Relaxed structures: InGa2Te3

In InGa2Te3, every Te atom was replaced by S or Se. Each began in the structure of InGa2Te3, and the atoms and the lattice relaxed within its symmetry.

InGa2Te3 (C2/m), relaxed in r2SCAN+D3(BJ) (VASP):
{"group": "C2/m", "cell": {"a": 17.923, "b": 4.156, "c": 10.808, "beta": 105.97}, "sites": [["Ga", "4i", 0.061, 0.5, 0.0844], ["Ga", "4i", 0.2425, 0, 0.2927], ["In", "4i", 0.1397, 0, 0.4218], ["Te", "4i", 0.0336, 0.5, 0.3162], ["Te", "4i", 0.1504, 0, 0.0535], ["Te", "4i", 0.161, 0, 0.6907]]}

InGa2Te3 (C2/m), relaxed in rev-vdW-DF2 (VASP):
{"group": "C2/m", "cell": {"a": 17.654, "b": 4.203, "c": 10.755, "beta": 104.18}, "sites": [["Ga", "4i", 0.0618, 0.5, 0.0838], ["Ga", "4i", 0.2449, 0, 0.2903], ["In", "4i", 0.139, 0, 0.4241], ["Te", "4i", 0.0318, 0.5, 0.3199], ["Te", "4i", 0.1537, 0, 0.0502], ["Te", "4i", 0.1566, 0, 0.6951]]}

InGa2Te3 (C2/m), relaxed in optPBE-vdW (VASP):
{"group": "C2/m", "cell": {"a": 18.18, "b": 4.25, "c": 10.986, "beta": 105.4}, "sites": [["Ga", "4i", 0.0614, 0.5, 0.084], ["Ga", "4i", 0.2423, 0, 0.2915], ["In", "4i", 0.1386, 0, 0.4216], ["Te", "4i", 0.0329, 0.5, 0.3171], ["Te", "4i", 0.1513, 0, 0.0518], ["Te", "4i", 0.1607, 0, 0.6914]]}

InGa2Te3 (C2/m), relaxed in PBEsol+D3(BJ) (SIESTA):
{"group": "C2/m", "cell": {"a": 16.898, "b": 4.146, "c": 10.419, "beta": 101.91}, "sites": [["Ga", "4i", 0.0625, 0.5, 0.0835], ["Ga", "4i", 0.2497, 0, 0.2878], ["In", "4i", 0.1405, 0, 0.4289], ["Te", "4i", 0.0311, 0.5, 0.3261], ["Te", "4i", 0.1491, 0, 0.7017], ["Te", "4i", 0.1582, 0, 0.0467]]}

InGa2S3 (C2/m), relaxed in rev-vdW-DF2 (VASP):
{"group": "C2/m", "cell": {"a": 16.13, "b": 3.687, "c": 9.664, "beta": 102.81}, "sites": [["Ga", "4i", 0.0657, 0.5, 0.0932], ["Ga", "4i", 0.2473, 0.5, 0.7172], ["In", "4i", 0.1382, 0, 0.4345], ["S", "4i", 0.0365, 0.5, 0.3237], ["S", "4i", 0.1548, 0, 0.704], ["S", "4i", 0.155, 0, 0.0633]]}

InGa2S3 (C2/m), relaxed in optPBE-vdW (VASP):
{"group": "C2/m", "cell": {"a": 16.539, "b": 3.73, "c": 9.843, "beta": 103.94}, "sites": [["Ga", "4i", 0.0654, 0.5, 0.093], ["Ga", "4i", 0.2494, 0.5, 0.7159], ["In", "4i", 0.1384, 0, 0.4324], ["S", "4i", 0.038, 0.5, 0.3215], ["S", "4i", 0.1529, 0, 0.0646], ["S", "4i", 0.1583, 0, 0.7009]]}

InGa2S3 (C2/m), relaxed in PBEsol+D3(BJ) (SIESTA):
{"group": "C2/m", "cell": {"a": 15.467, "b": 3.64, "c": 9.378, "beta": 100.3}, "sites": [["Ga", "4i", 0.0663, 0.5, 0.0929], ["Ga", "4i", 0.2432, 0.5, 0.7202], ["In", "4i", 0.1376, 0, 0.4394], ["S", "4i", 0.0335, 0.5, 0.3296], ["S", "4i", 0.1471, 0, 0.7114], ["S", "4i", 0.1597, 0, 0.0587]]}

InGa2Se3 (C2/m), relaxed in rev-vdW-DF2 (VASP):
{"group": "C2/m", "cell": {"a": 16.736, "b": 3.876, "c": 10.074, "beta": 103.63}, "sites": [["Ga", "4i", 0.0644, 0.5, 0.0896], ["Ga", "4i", 0.2497, 0, 0.2869], ["In", "4i", 0.1387, 0, 0.4306], ["Se", "4i", 0.0339, 0.5, 0.3223], ["Se", "4i", 0.1545, 0, 0.7008], ["Se", "4i", 0.155, 0, 0.0566]]}

InGa2Se3 (C2/m), relaxed in optPBE-vdW (VASP):
{"group": "C2/m", "cell": {"a": 17.191, "b": 3.922, "c": 10.276, "beta": 104.78}, "sites": [["Ga", "4i", 0.0641, 0.5, 0.0896], ["Ga", "4i", 0.2475, 0, 0.2881], ["In", "4i", 0.1388, 0, 0.4284], ["Se", "4i", 0.0354, 0.5, 0.3199], ["Se", "4i", 0.1528, 0, 0.0581], ["Se", "4i", 0.1582, 0, 0.6974]]}

InGa2Se3 (C2/m), relaxed in PBEsol+D3(BJ) (SIESTA):
{"group": "C2/m", "cell": {"a": 16.112, "b": 3.828, "c": 9.799, "beta": 101.63}, "sites": [["Ga", "4i", 0.0649, 0.5, 0.0892], ["Ga", "4i", 0.2465, 0.5, 0.7153], ["In", "4i", 0.1392, 0, 0.4349], ["Se", "4i", 0.0322, 0.5, 0.3276], ["Se", "4i", 0.1479, 0, 0.7069], ["Se", "4i", 0.159, 0, 0.0529]]}

InGa2Se3 (C2/m), held on the lattice of InGa2Te3, relaxed in r2SCAN+D3(BJ) (VASP):
{"group": "C2/m", "cell": {"a": 17.925, "b": 4.157, "c": 10.811, "beta": 106.0}, "sites": [["Ga", "4i", 0.0613, 0.5, 0.0963], ["Ga", "4i", 0.2392, 0, 0.2955], ["In", "4i", 0.1387, 0, 0.4283], ["Se", "4i", 0.0456, 0.5, 0.3228], ["Se", "4i", 0.1434, 0, 0.0779], ["Se", "4i", 0.1746, 0, 0.6867]]}

InGa2Se3 (C2/m), held on the lattice of InGa2Te3, relaxed in rev-vdW-DF2 (VASP):
{"group": "C2/m", "cell": {"a": 17.651, "b": 4.203, "c": 10.75, "beta": 104.15}, "sites": [["Ga", "4i", 0.0621, 0.5, 0.0958], ["Ga", "4i", 0.241, 0, 0.2927], ["In", "4i", 0.1368, 0, 0.4296], ["Se", "4i", 0.0424, 0.5, 0.3255], ["Se", "4i", 0.1466, 0, 0.0735], ["Se", "4i", 0.1705, 0, 0.6906]]}

InGa2Se3 (C2/m), held on the lattice of InGa2Te3, relaxed in optPBE-vdW (VASP):
{"group": "C2/m", "cell": {"a": 18.179, "b": 4.25, "c": 10.986, "beta": 105.39}, "sites": [["Ga", "4i", 0.062, 0.5, 0.0957], ["Ga", "4i", 0.2389, 0, 0.294], ["In", "4i", 0.1371, 0, 0.4271], ["Se", "4i", 0.044, 0.5, 0.3228], ["Se", "4i", 0.1448, 0, 0.0747], ["Se", "4i", 0.1739, 0, 0.6866]]}

InGa2Se3 (C2/m), held on the lattice of InGa2Te3, relaxed in PBEsol+D3(BJ) (SIESTA):
{"group": "C2/m", "cell": {"a": 16.902, "b": 4.145, "c": 10.423, "beta": 101.93}, "sites": [["Ga", "4i", 0.0623, 0.5, 0.0945], ["Ga", "4i", 0.2448, 0, 0.2909], ["In", "4i", 0.1348, 0, 0.4326], ["Se", "4i", 0.0378, 0.5, 0.3293], ["Se", "4i", 0.1504, 0, 0.0689], ["Se", "4i", 0.1634, 0, 0.6973]]}
